Relaxed surfaces of Hf4AlN2 (Cmcm)

Miller indices refer to the conventional cell with roughly a = 3.3 Å, b = 11.2 Å, c = 11.6 Å. A slab's termination, or an adsorbate's site, needn't be the most stable one. Unless it was free, the lattice is the bulk crystal's, which may come from another functional.

A (130) slab (6 Al, 24 Hf and 12 N atoms), relaxed in RPBE:
42
Lattice="7.5407 0 0 0 11.6239 0 0 0 21.6013" pbc="T T F"
Al 7.536 8.718 7.139
Hf 2.677 8.718 7.851
Hf 5.371 7.065 7.951
Hf 5.371 10.371 7.951
N 3.195 6.572 8.167
N 3.195 10.864 8.167
N 6.117 0.719 8.454
Al 1.743 2.906 8.496
N 6.117 5.093 8.454
Hf 0.872 5.901 8.466
Hf 0.872 11.535 8.466
Hf 6.566 2.906 8.792
Hf 3.963 1.212 8.897
Hf 3.963 4.6 8.897
Hf 0.427 8.718 10.033
Al 5.281 8.718 10.139
Hf 3.096 7.106 10.443
Hf 3.096 10.33 10.443
N 0.872 6.539 10.566
N 0.872 10.897 10.566
Hf 6.172 0 10.801
Hf 6.172 5.812 10.801
N 3.931 0.727 11.036
N 3.931 5.085 11.036
Hf 1.707 1.294 11.158
Hf 1.707 4.518 11.158
Al 7.063 2.906 11.462
Hf 4.376 2.906 11.568
Hf 0.84 7.024 12.704
Hf 0.84 10.412 12.704
Hf 5.778 8.718 12.81
Hf 3.931 0.089 13.136
Hf 3.931 5.723 13.136
N 6.227 6.531 13.147
Al 3.06 8.718 13.106
N 6.227 10.905 13.147
N 1.608 0.76 13.434
N 1.608 5.052 13.434
Hf 6.972 1.253 13.65
Hf 6.972 4.559 13.65
Hf 2.125 2.906 13.751
Al 4.807 2.906 14.463

A (130) slab with N added as an adsorbate (6 Al, 24 Hf and 13 N atoms), relaxed in RPBE with the first 22 atoms held:
43
Lattice="7.5407 0 0 0 11.6239 0 0 0 21.6013" pbc="T T F"
Al 7.536 8.718 5.889
Hf 2.677 8.718 6.601
Hf 5.371 7.065 6.701
Hf 5.371 10.371 6.701
N 3.195 6.572 6.917
N 3.195 10.864 6.917
N 6.117 0.719 7.204
Al 1.743 2.906 7.246
N 6.117 5.093 7.204
Hf 0.872 5.901 7.216
Hf 0.872 11.535 7.216
Hf 6.566 2.906 7.542
Hf 3.963 1.212 7.647
Hf 3.963 4.6 7.647
Hf 0.427 8.718 8.783
Al 5.281 8.718 8.889
Hf 3.096 7.106 9.193
Hf 3.096 10.33 9.193
N 0.872 6.539 9.316
N 0.872 10.897 9.316
Hf 6.172 0 9.551
Hf 6.172 5.812 9.551
N 3.929 0.732 9.802
N 3.928 5.08 9.802
Hf 1.705 1.288 9.95
Hf 1.705 4.524 9.95
Al 7.06 2.906 10.213
Hf 4.388 2.906 10.274
Hf 0.815 7.036 11.447
Hf 0.815 10.4 11.446
Hf 5.736 8.718 11.548
Hf 3.968 0.103 11.9
Hf 3.968 5.709 11.9
N 6.209 6.555 11.894
Al 3.031 8.718 11.884
N 6.209 10.881 11.894
N 1.609 0.737 12.126
N 1.609 5.075 12.126
Hf 6.999 1.27 12.471
Hf 6.998 4.541 12.47
Hf 1.995 2.907 12.659
Al 4.662 2.906 13.126
N 0.131 2.906 13.564

A (130) slab with N added as an adsorbate (6 Al, 24 Hf and 13 N atoms), relaxed in RPBE with the first 22 atoms held:
43
Lattice="7.5407 0 0 0 11.6239 0 0 0 21.6013" pbc="T T F"
Al 7.536 8.718 5.889
Hf 2.677 8.718 6.601
Hf 5.371 7.065 6.701
Hf 5.371 10.371 6.701
N 3.195 6.572 6.917
N 3.195 10.864 6.917
N 6.117 0.719 7.204
Al 1.743 2.906 7.246
N 6.117 5.093 7.204
Hf 0.872 5.901 7.216
Hf 0.872 11.535 7.216
Hf 6.566 2.906 7.542
Hf 3.963 1.212 7.647
Hf 3.963 4.6 7.647
Hf 0.427 8.718 8.783
Al 5.281 8.718 8.889
Hf 3.096 7.106 9.193
Hf 3.096 10.33 9.193
N 0.872 6.539 9.316
N 0.872 10.897 9.316
Hf 6.172 0 9.551
Hf 6.172 5.812 9.551
N 3.964 0.742 9.812
N 3.922 5.084 9.801
Hf 1.738 1.3 9.933
Hf 1.688 4.507 9.921
Al 7.059 2.877 10.204
Hf 4.41 2.937 10.463
Hf 0.87 10.365 11.438
Hf 0.806 6.958 11.487
Hf 5.776 8.742 11.55
Hf 3.886 0.089 11.902
Hf 3.926 5.809 11.866
N 6.19 6.512 11.868
Al 3.05 8.708 11.858
N 6.28 10.896 11.872
N 1.676 0.745 12.187
N 1.57 5.069 12.189
Hf 7.11 1.206 12.381
Hf 6.724 4.44 12.402
Hf 2.259 3.025 12.577
N 4.389 4.002 12.736
Al 4.883 2.344 13.506

A (130) slab with N added as an adsorbate (6 Al, 24 Hf and 13 N atoms), relaxed in RPBE with the first 22 atoms held:
43
Lattice="7.5407 0 0 0 11.6239 0 0 0 21.6013" pbc="T T F"
Al 7.536 8.718 5.889
Hf 2.677 8.718 6.601
Hf 5.371 7.065 6.701
Hf 5.371 10.371 6.701
N 3.195 6.572 6.917
N 3.195 10.864 6.917
N 6.117 0.719 7.204
Al 1.743 2.906 7.246
N 6.117 5.093 7.204
Hf 0.872 5.901 7.216
Hf 0.872 11.535 7.216
Hf 6.566 2.906 7.542
Hf 3.963 1.212 7.647
Hf 3.963 4.6 7.647
Hf 0.427 8.718 8.783
Al 5.281 8.718 8.889
Hf 3.096 7.106 9.193
Hf 3.096 10.33 9.193
N 0.872 6.539 9.316
N 0.872 10.897 9.316
Hf 6.172 0 9.551
Hf 6.172 5.812 9.551
N 3.94 0.726 9.791
N 3.94 5.086 9.791
Hf 1.713 1.289 9.929
Hf 1.714 4.523 9.929
Al 7.058 2.906 10.213
Hf 4.371 2.906 10.314
Hf 0.822 7.03 11.449
Hf 0.822 10.405 11.449
Hf 5.747 8.718 11.55
Hf 3.931 0.092 11.893
Hf 3.931 5.72 11.893
N 6.206 6.551 11.901
Al 3.036 8.718 11.877
N 6.206 10.884 11.901
N 1.599 0.757 12.193
N 1.599 5.055 12.193
Hf 6.984 1.26 12.45
Hf 2.171 2.906 12.509
Hf 6.984 4.551 12.45
Al 4.732 2.906 13.334
N 6.651 2.906 13.644

A (112) slab (8 Al, 32 Hf and 16 N atoms), relaxed in r2SCAN+rVV10:
56
Lattice="5.7901 0 0 1.8825 13.0881 0 0 0 26.1451" pbc="T T F"
Al 1.175 2.686 7.563
Hf 3.023 4.669 7.728
N 3.941 0.05 7.911
N 1.845 6.144 8.447
Hf 2.081 0.019 8.632
Hf 4.506 1.929 8.57
Hf 6.713 11.675 9.043
Hf 5.846 5.012 9.114
Hf 1.422 8.128 9.097
Hf 3.718 10.148 9.066
N 3.903 3.898 9.603
Al 4.604 7.668 9.662
N 4.825 11.623 10.239
Hf 2.082 2.813 10.275
N 1.943 9.974 10.338
Hf 2.818 5.688 10.379
Al 0.194 0.832 10.602
N 0.954 4.658 11.044
Hf 3.457 0.361 11.449
Hf 3.037 11.481 11.559
Hf 4.83 3.461 11.689
Hf 5.842 10.018 11.677
Hf 2.859 8.535 11.797
Hf 6.125 6.71 11.868
N 2.945 2.324 12.361
Al 3.715 6.154 12.876
Hf 1.834 4.142 12.991
N 6.746 8.464 13.089
N 3.893 10.061 13.056
Hf 1.132 1.295 13.154
Al 6.924 12.371 13.269
N 5.812 3.113 13.784
Hf 1.989 9.99 14.348
Hf 4.514 11.815 14.277
Hf 3.926 1.975 14.457
Hf 4.797 8.507 14.468
Hf 1.812 7.044 14.586
Hf 5.3 5.076 14.696
N 2.012 0.779 15.101
Al 2.772 4.605 15.543
N 2.906 8.551 15.807
Hf 2.031 12.837 15.766
Hf 0.884 2.624 15.87
N 5.814 6.901 15.906
N 4.853 1.539 16.542
Al 6.034 10.856 16.484
Hf 2.91 0.424 17.031
Hf 3.427 10.397 17.048
Hf 3.926 6.85 17.102
Hf 6.921 8.377 17.079
Hf 0.885 5.418 17.513
Hf 4.25 3.508 17.575
N 3.004 12.381 17.698
N 4.816 5.386 18.234
Hf 5.733 0.767 18.417
Al 1.791 2.751 18.582

A (012) slab (10 Al, 40 Hf and 20 N atoms), relaxed in r2SCAN+rVV10:
70
Lattice="3.3015 0 0 0 24.9809 0 0 0 27.7723" pbc="T T F"
N 0 1.298 7.846
Al 0 19.982 8.043
Hf 1.651 7.562 8.449
Hf 0 24.356 8.36
Hf 1.651 11.902 8.571
N 0 13.294 8.697
Hf 1.651 2.152 8.765
Hf 0 5.067 8.787
N 0 16.407 8.941
Hf 1.651 17.903 9.019
Al 0 9.655 9.142
Hf 1.651 14.847 9.149
Hf 1.651 21.82 9.32
N 1.651 6.129 9.988
N 0 3.273 10.11
Al 1.651 24.803 10.584
Hf 0 12.688 10.985
Hf 1.651 4.304 11.162
Hf 0 16.624 11.183
Hf 0 7.191 11.288
Hf 1.651 10.103 11.345
N 1.651 18.125 11.255
Hf 0 19.749 11.398
N 1.651 21.353 11.468
Hf 0 22.881 11.643
Hf 0 1.726 11.747
Al 1.651 14.572 11.994
N 0 11.155 12.536
N 1.651 8.213 12.562
Al 0 4.85 13.303
Hf 1.651 17.597 13.526
Hf 0 9.271 13.648
Hf 1.651 21.531 13.677
N 0 23.042 13.848
N 0 1.295 13.924
Hf 1.651 12.169 13.886
Hf 1.651 24.659 13.886
Hf 1.651 2.806 14.095
Hf 0 15.066 14.124
Hf 1.651 6.74 14.246
Al 0 19.487 14.47
N 0 13.182 15.237
N 1.651 16.124 15.21
Al 1.651 9.765 15.779
Hf 0 22.611 16.026
Hf 0 1.456 16.129
N 1.651 2.984 16.304
Hf 0 4.588 16.374
Hf 1.651 14.234 16.428
N 1.651 6.212 16.517
Hf 0 17.146 16.484
Hf 0 7.713 16.589
Hf 1.651 20.033 16.61
Hf 0 11.649 16.787
Al 1.651 24.515 17.188
N 0 21.064 17.662
N 1.651 18.209 17.785
Hf 1.651 2.517 18.452
Hf 1.651 9.49 18.623
Al 0 14.682 18.63
Hf 1.651 6.434 18.753
N 0 7.93 18.831
Hf 0 19.27 18.985
Hf 1.651 22.185 19.007
N 0 11.043 19.075
Hf 1.651 12.435 19.201
Hf 1.651 16.775 19.324
Hf 0 24.962 19.412
Al 0 4.356 19.73
N 0 23.039 19.927

A (131) slab (10 Al, 40 Hf and 20 N atoms), relaxed in r2SCAN+rVV10 with the first 21 atoms held:
70
Lattice="7.4381 0 0 2.1982 11.7179 0 0 0 26.6537" pbc="T T F"
N 5.244 9.537 11.541
Hf 3.042 10.164 11.929
N 8.278 10.792 12.317
Hf 6.101 11.24 12.689
Hf 5.223 5.339 12.882
N 3.046 4.778 13.037
Al 7.394 7.013 12.96
Hf 6.49 1.117 13.131
Hf 0.844 4.046 13.133
Hf 2.635 6.976 13.135
N 6.079 3.315 13.228
Al 1.732 1.08 13.305
Hf 3.903 2.754 13.384
Hf 5.223 8.571 13.577
N 3.046 9.019 13.949
Hf 8.282 9.647 14.337
N 6.079 10.274 14.725
Hf 3.903 10.722 15.097
Hf 3.025 4.822 15.29
N 0.848 4.26 15.446
Al 5.196 6.495 15.369
Al 4.302 8.09 7.836
N 2.886 0.348 7.86
Hf 0.932 0.553 7.922
Al 6.15 2.268 8.116
Hf 2.192 6.348 8.161
N 7.507 5.804 8.275
Hf 3.494 2.219 8.379
N 2.985 4.38 8.355
Hf 6.979 7.942 8.421
Hf 5.254 5.108 8.516
Hf 0.886 3.768 8.619
Hf 2.127 9.561 8.803
N 7.459 9.946 9.183
Hf 5.296 10.688 9.474
N 3.015 11.317 9.86
Hf 6.077 0.08 10.192
Hf 7.449 5.846 10.539
Al 2.158 7.542 10.584
Hf 4.854 7.528 10.632
N 5.252 5.291 10.665
Hf 1.247 1.634 10.766
N 0.843 3.813 10.826
Hf 3.047 4.571 10.775
Al 3.915 1.597 10.936
Hf 6.095 3.236 10.931
Hf 7.431 9.081 11.225
Hf 6.083 3.507 15.503
Hf 7.848 6.442 15.529
Hf 4.272 0.568 15.644
N 3.878 2.787 15.616
Al 6.967 0.528 15.712
Hf 1.664 2.237 15.756
Hf 2.99 7.996 16.016
N 8.288 8.487 16.391
Hf 6.1 9.131 16.67
N 3.927 9.759 17.103
Hf 9.186 10.204 17.513
Hf 0.821 4.333 17.663
Hf 3.874 2.964 17.761
Hf 2.135 0.134 17.892
N 6.13 3.695 17.917
Hf 5.66 5.839 17.885
N 1.615 2.28 18.038
Hf 6.923 1.739 18.135
Al 2.988 5.931 18.196
Hf 8.103 7.583 18.396
Al 6.979 11.659 18.453
N 6.041 7.86 18.584
Hf 4.119 8.581 18.856

A (023) slab (8 Al, 32 Hf and 16 N atoms), relaxed in r2SCAN+rVV10 with the first 22 atoms held:
56
Lattice="3.3015 0 0 1.6508 20.21 0 0 0 27.3233" pbc="T T F"
Hf 1.651 10.621 11.56
N 3.302 12.104 11.954
N 3.302 2.149 12.057
Al 3.302 8.501 12.107
Hf 1.651 13.716 12.219
Al 3.302 18.931 12.331
N 1.651 5.073 12.381
N 3.302 15.328 12.484
Hf 1.651 16.811 12.878
Hf 1.651 3.047 13.301
Hf 3.302 0.466 13.531
Hf 3.302 5.897 13.792
Hf 3.302 11.328 14.052
Hf 1.651 8.748 14.283
Hf 3.302 15.193 14.706
N 1.651 16.676 15.099
N 1.651 6.721 15.203
Al 1.651 13.073 15.253
Hf 3.302 18.288 15.365
Al 3.302 3.293 15.477
N 3.302 9.645 15.527
N 1.651 19.9 15.63
Hf 1.651 17.062 7.738
Hf 3.302 2.058 7.857
Hf 3.302 19.748 7.867
Hf 3.302 6.246 8.442
N 1.651 7.614 8.712
Al 1.651 3.996 8.881
Al 1.651 14.329 8.892
N 3.302 17.776 8.984
N 3.302 0.478 9.219
Hf 3.302 9.107 9.337
N 1.651 10.675 9.313
Hf 3.302 12.143 9.633
Hf 1.651 18.722 10.15
Hf 3.302 16.042 10.402
Hf 1.651 1.345 10.652
Hf 1.651 6.743 10.924
Hf 3.302 4.161 11.101
Hf 1.651 1.167 15.968
Hf 3.302 7.631 16.495
Hf 1.651 5.056 16.652
Hf 1.651 10.439 16.93
Hf 1.651 15.89 17.251
Hf 3.302 13.306 17.399
Hf 1.651 19.874 17.908
N 1.651 1.152 18.229
Hf 3.302 2.689 18.225
N 3.302 11.364 18.358
N 1.651 14.039 18.474
Al 3.302 17.72 18.545
Al 1.651 7.814 18.716
N 1.651 4.193 18.858
Hf 3.302 5.556 19.137
Hf 1.651 12.257 19.623
Hf 3.302 9.762 19.724

A (110) slab (8 Al, 32 Hf and 16 N atoms), relaxed in r2SCAN+rVV10:
56
Lattice="5.7901 0 0 0 11.4561 0 0 0 27.1288" pbc="T T F"
Hf 0.629 8.592 7.567
N 0.984 6.476 7.866
N 0.984 10.708 7.866
Hf 2.083 0.984 7.962
Hf 2.083 4.744 7.962
Al 3.742 8.592 8.136
Al 0.165 2.864 8.689
Hf 4.962 5.826 8.952
Hf 4.962 11.358 8.952
Hf 1.973 7.034 9.745
Hf 1.973 10.15 9.745
N 2.984 0.679 9.923
N 2.984 5.049 9.923
Hf 3.556 2.864 10.054
Hf 5.187 8.592 10.597
N 0.04 6.447 10.843
N 0.04 10.737 10.843
Hf 1.109 1.261 11.053
Hf 1.109 4.467 11.053
Al 2.798 8.592 11.813
Hf 3.891 0.034 11.987
Hf 3.891 5.694 11.987
Al 5.044 2.864 12.32
Hf 0.885 6.921 12.807
Hf 0.885 10.263 12.807
N 2.003 0.696 13.113
N 2.003 5.032 13.113
Hf 2.505 2.864 13.203
Hf 4.369 8.592 13.926
N 4.871 6.424 14.016
N 4.871 10.76 14.016
Hf 0.198 1.193 14.322
Hf 0.198 4.535 14.322
Al 1.83 8.592 14.809
Hf 2.983 5.762 15.142
Hf 2.983 11.422 15.142
Al 4.076 2.864 15.315
Hf 5.765 6.989 16.075
Hf 5.765 10.196 16.075
N 1.043 0.719 16.286
N 1.043 5.009 16.286
Hf 1.687 2.864 16.532
Hf 3.318 8.592 17.075
N 3.89 6.407 17.205
N 3.89 10.777 17.205
Hf 4.901 1.306 17.384
Hf 4.901 4.422 17.384
Hf 1.912 0.098 18.177
Hf 1.912 5.63 18.177
Al 0.918 8.592 18.44
Al 3.132 2.864 18.993
Hf 4.791 6.712 19.166
Hf 4.791 10.472 19.166
N 0.099 0.748 19.262
N 0.099 4.98 19.262
Hf 0.455 2.864 19.562

A (021) slab (6 Al, 24 Hf and 12 N atoms), relaxed in r2SCAN+rVV10 with the first 19 atoms held:
42
Lattice="3.3015 0 0 1.6508 12.7296 0 0 0 30.3391" pbc="T T F"
Hf 1.651 4.784 12.278
Al 1.651 0.361 12.495
Hf 3.302 9.994 12.672
Al 3.302 6.898 12.85
Hf 3.302 2.475 13.067
N 1.651 3.569 14.142
N 1.651 10.013 14.306
Hf 1.651 12.229 14.508
Hf 1.651 7.821 14.756
Hf 3.302 4.839 15.17
Hf 1.651 1.857 15.583
Hf 3.302 10.178 15.831
N 3.302 12.395 16.033
N 1.651 6.11 16.197
Hf 3.302 7.204 17.272
Al 3.302 2.78 17.489
Hf 1.651 12.414 17.667
Al 1.651 9.317 17.844
Hf 1.651 4.894 18.062
Al 1.651 10.688 7.276
Hf 1.651 7.532 7.937
Hf 1.651 0.13 8.186
N 3.302 1.22 9.109
N 3.302 7.621 9.36
Hf 3.302 9.852 9.425
Hf 3.302 5.378 9.697
Hf 1.651 2.305 10.29
Hf 1.651 12.153 10.615
Hf 1.651 7.782 10.854
N 1.651 9.989 11.017
N 3.302 3.712 11.166
N 3.302 5.948 19.153
N 3.302 12.482 19.42
Hf 1.651 1.959 19.514
Hf 3.302 10.291 19.783
Hf 1.651 7.307 20.008
Hf 3.302 4.289 20.609
N 3.302 2.146 20.799
Hf 1.651 12.676 20.972
N 3.302 8.332 21.209
Hf 1.651 9.34 22.171
Al 3.302 11.479 22.946

A (012) slab (10 Al, 40 Hf and 20 N atoms), relaxed in r2SCAN+rVV10 with the first 24 atoms held:
70
Lattice="3.3015 0 0 0 24.9809 0 0 0 27.0221" pbc="T T F"
N 0 21.037 11.84
N 1.651 18.095 11.887
Al 0 14.729 12.59
Hf 1.651 2.472 12.71
Hf 1.651 6.389 12.872
Hf 0 19.142 13.008
N 0 7.909 13.076
Hf 1.651 9.542 13.136
Hf 1.651 22.032 13.136
N 0 11.175 13.196
Hf 0 24.922 13.264
Hf 1.651 12.695 13.4
Hf 1.651 16.612 13.562
Al 0 4.354 13.682
N 1.651 0.988 14.385
N 0 23.027 14.432
Al 1.651 19.661 15.135
Hf 0 7.403 15.255
Hf 0 11.32 15.417
N 1.651 12.841 15.621
Hf 1.651 24.074 15.553
Hf 0 1.983 15.681
Hf 0 14.474 15.681
N 1.651 16.106 15.741
Al 0 4.928 7.337
Hf 0 9.346 7.614
Hf 1.651 17.465 7.747
Hf 1.651 21.751 7.818
N 0 23.147 7.917
N 0 1.293 8.115
Hf 0 14.972 8.06
Hf 1.651 2.802 8.203
Hf 1.651 12.105 8.29
Hf 1.651 24.712 8.334
Hf 1.651 6.865 8.529
Al 0 19.542 8.484
N 1.651 16.047 9.287
N 0 13.148 9.362
Al 1.651 9.718 9.819
Hf 0 22.538 10.217
Hf 0 1.524 10.359
N 1.651 3.032 10.436
Hf 1.651 14.211 10.444
Hf 0 4.662 10.565
Hf 0 17.107 10.596
N 1.651 6.269 10.661
Hf 1.651 19.974 10.679
Hf 0 7.786 10.884
Hf 0 11.6 11.014
Al 1.651 24.45 11.152
Hf 1.651 4.834 15.815
Hf 0 17.618 15.887
Hf 0 21.557 16.082
Al 1.651 9.326 16.326
N 0 5.841 16.853
N 1.651 3.024 16.988
Al 0 24.521 17.729
Hf 1.651 12.318 17.842
Hf 1.651 19.414 17.935
Hf 1.651 16.383 18
N 0 17.892 18.135
Hf 0 4.055 18.204
Hf 1.651 6.926 18.254
N 0 20.981 18.38
Hf 1.651 1.573 18.519
Hf 1.651 22.364 18.483
Hf 0 9.729 18.731
Al 0 14.334 18.872
N 0 7.718 19.146
N 1.651 10.802 19.2

A (045) slab (12 Al, 48 Hf and 24 N atoms), relaxed in r2SCAN+rVV10 with the first 34 atoms held:
84
Lattice="3.3015 0 0 1.6508 35.9857 0 0 0 26.6771" pbc="T T F"
Hf 1.651 28.692 11.183
Hf 3.302 15.378 11.332
Hf 1.651 17.968 11.328
N 3.302 30.274 11.588
N 3.302 1.33 11.777
Al 3.302 33.877 11.75
Hf 1.651 9.813 12.022
Hf 3.302 20.765 12.066
Hf 1.651 31.717 12.11
N 1.651 4.215 12.355
Al 3.302 7.653 12.382
N 3.302 11.256 12.544
Hf 1.651 23.562 12.805
Hf 3.302 26.152 12.8
Hf 1.651 12.839 12.95
Hf 1.651 2.115 13.095
Hf 1.651 35.51 13.099
N 3.302 14.421 13.355
Al 3.302 18.024 13.517
N 1.651 21.462 13.544
Hf 3.302 4.912 13.833
Hf 3.302 29.946 13.789
Hf 1.651 15.864 13.877
N 3.302 24.347 14.122
Al 1.651 27.786 14.149
N 1.651 31.388 14.311
Hf 1.651 7.709 14.571
Hf 3.302 10.299 14.567
Hf 3.302 32.971 14.716
Hf 1.651 19.657 14.866
Hf 3.302 22.248 14.861
N 1.651 34.554 15.122
Al 3.302 2.171 15.284
N 1.651 5.609 15.311
Hf 3.302 34.972 7.508
Hf 3.302 1.485 7.6
N 3.302 33.028 8.435
Hf 3.302 5.694 8.54
Al 1.651 3.389 8.737
Hf 1.651 16.547 8.768
N 1.651 35.783 8.833
N 1.651 7.039 8.926
Hf 3.302 19.218 9.141
Hf 1.651 21.734 9.356
Hf 3.302 31.165 9.54
Hf 1.651 33.728 9.591
Hf 3.301 8.479 9.675
Al 1.651 13.734 9.728
N 1.651 10.041 9.788
N 3.302 17.182 10.066
Hf 3.302 11.483 10.236
Hf 1.651 0.586 10.321
Hf 1.651 25.852 10.275
N 1.651 20.031 10.566
Al 3.301 23.569 10.568
N 3.302 27.198 10.639
Hf 3.302 3.409 10.985
Hf 1.651 5.997 11.057
Hf 1.651 0.006 15.59
Hf 1.651 25.024 15.575
Hf 3.302 14.196 15.656
N 3.301 8.478 15.873
N 1.651 15.631 16.114
Al 1.651 11.954 16.17
Hf 3.302 17.184 16.236
Hf 3.301 27.832 16.314
Hf 1.651 30.416 16.391
Hf 1.651 3.831 16.575
Hf 3.302 6.405 16.736
N 1.651 18.616 16.989
Hf 1.651 9.107 17.116
Al 1.651 22.244 17.097
N 3.301 25.807 17.094
Hf 3.301 19.963 17.374
N 1.651 28.465 17.449
Hf 1.651 34.363 17.4
Al 3.301 32.154 17.825
N 3.301 35.832 17.851
Hf 3.301 1.379 17.977
Hf 3.301 24.083 18.295
Hf 1.651 26.587 18.43
N 1.651 2.852 18.692
Al 1.65 6.555 19.042
Hf 3.301 4.216 19.086
